Relaxed surfaces of AgAlSnSe4 (I-4)

Miller indices refer to the conventional cell with roughly a = 6.1 Å, c = 10.8 Å. A slab's termination, or an adsorbate's site, needn't be the most stable one. Unless it was free, the lattice is the bulk crystal's, which may come from another functional.

A (110) slab (8 Ag, 8 Al, 32 Se and 8 Sn atoms), relaxed in r2SCAN+rVV10:
56
Lattice="8.2343 0 0 0 10.5907 0 0 0 30.9871" pbc="T T F"
Se 5.34 6.583 7.013
Se 1.002 7.667 7.667
Se 2.385 3.736 8.151
Al 6.922 7.795 8.18
Sn 8.098 0.867 8.765
Sn 4.244 5.168 8.892
Se 6.314 3.661 9.293
Se 1.725 9.298 9.281
Ag 4.055 10.214 9.523
Ag 0.608 4.617 9.695
Se 6.465 9.506 9.655
Se 4.162 6.775 10.949
Al 2.027 7.794 11.237
Se 0.206 1.678 11.266
Se 8.204 6.578 11.287
Se 4.079 1.513 11.372
Al 6.262 2.598 11.416
Ag 4.158 5.438 13.186
Ag 8.199 0.006 13.263
Se 2.069 8.953 13.33
Se 6.11 8.986 13.336
Se 2.068 3.805 13.436
Sn 4.08 10.528 13.384
Se 6.155 3.742 13.527
Sn 8.209 5.227 13.477
Se 4.159 1.426 15.453
Se 8.213 1.483 15.502
Al 2.087 2.622 15.506
Se 4.076 6.722 15.534
Se 0.022 6.778 15.485
Al 6.147 7.917 15.481
Se 2.079 9.037 17.46
Sn 0.025 10.522 17.51
Sn 4.154 5.233 17.603
Se 6.167 9.1 17.551
Se 2.125 3.691 17.651
Se 6.166 3.658 17.657
Ag 0.036 5.302 17.724
Ag 4.076 0.142 17.801
Se 4.155 6.809 19.615
Al 1.972 7.893 19.571
Se 0.031 1.282 19.7
Al 6.207 2.498 19.75
Se 8.029 6.974 19.721
Se 4.073 1.479 20.038
Se 1.77 4.211 21.332
Ag 7.626 9.912 21.293
Ag 4.179 4.919 21.464
Se 6.509 4.002 21.706
Se 1.92 8.956 21.694
Sn 3.99 10.464 22.096
Sn 0.136 6.162 22.222
Al 1.313 2.499 22.807
Se 5.849 9.031 22.836
Se 7.233 2.372 23.32
Se 2.894 1.288 23.974

A (110) slab (12 Ag, 12 Al, 48 Se and 12 Sn atoms), relaxed in r2SCAN+rVV10 with the first 26 atoms held:
84
Lattice="8.2343 0 0 0 10.5907 0 0 0 39.2215" pbc="T T F"
Se 8.176 1.542 15.553
Se 4.059 6.837 15.553
Se 6.117 3.754 17.494
Se 1.999 9.049 17.494
Sn 0 0 17.552
Ag 4.117 0 17.552
Se 2.118 3.754 17.61
Ag 0 5.295 17.552
Sn 4.117 5.295 17.552
Se 6.235 9.049 17.61
Se 0.058 1.542 19.552
Al 6.176 2.648 19.611
Se 4.175 6.837 19.552
Al 2.059 7.943 19.611
Se 4.059 1.542 19.67
Se 8.176 6.837 19.67
Se 1.999 3.754 21.611
Se 6.117 9.049 21.611
Ag 0 0 21.669
Sn 4.117 0 21.669
Se 6.235 3.754 21.727
Sn 0 5.295 21.669
Ag 4.117 5.295 21.669
Se 2.118 9.049 21.727
Se 4.175 1.542 23.669
Se 0.058 6.837 23.669
Se 5.31 6.657 6.992
Se 0.981 7.718 7.625
Se 2.384 3.789 8.103
Al 6.907 7.85 8.156
Sn 8.086 0.909 8.746
Sn 4.233 5.222 8.868
Se 6.308 3.719 9.248
Se 1.721 9.339 9.241
Ag 4.053 10.251 9.466
Se 6.46 9.546 9.65
Ag 0.61 4.65 9.658
Se 4.145 6.807 10.943
Se 0.187 1.733 11.244
Se 8.199 6.617 11.235
Al 2.016 7.843 11.201
Se 4.068 1.565 11.306
Al 6.245 2.66 11.371
Ag 4.125 5.519 13.23
Ag 8.193 0.11 13.287
Se 2.049 9.022 13.283
Se 6.117 9.06 13.341
Sn 4.069 10.578 13.313
Se 2.056 3.846 13.417
Sn 8.197 5.27 13.423
Se 6.133 3.805 13.483
Se 4.145 1.476 15.376
Se 0.044 6.852 15.404
Al 2.061 2.654 15.484
Al 6.16 7.97 15.476
Al 2.074 2.675 23.746
Al 6.173 7.95 23.738
Se 8.191 1.557 23.818
Se 4.09 6.771 23.845
Se 2.101 9.1 25.738
Se 6.179 9.141 25.804
Sn 0.037 10.565 25.799
Se 6.186 3.727 25.938
Se 2.117 3.765 25.88
Sn 4.165 5.282 25.909
Ag 0.041 5.405 25.934
Ag 4.11 0.224 25.992
Al 1.989 7.956 27.85
Se 4.166 6.861 27.915
Se 0.036 1.321 27.987
Al 6.218 2.548 28.02
Se 8.048 7.028 27.978
Se 4.089 1.512 28.278
Se 1.774 4.251 29.572
Ag 7.624 9.946 29.563
Ag 4.181 4.955 29.756
Se 6.514 4.043 29.981
Se 1.926 9.014 29.973
Sn 4.001 10.517 30.354
Sn 0.149 6.204 30.476
Al 1.328 2.555 31.066
Se 5.851 9.084 31.119
Se 7.253 2.423 31.597
Se 2.925 1.361 32.229
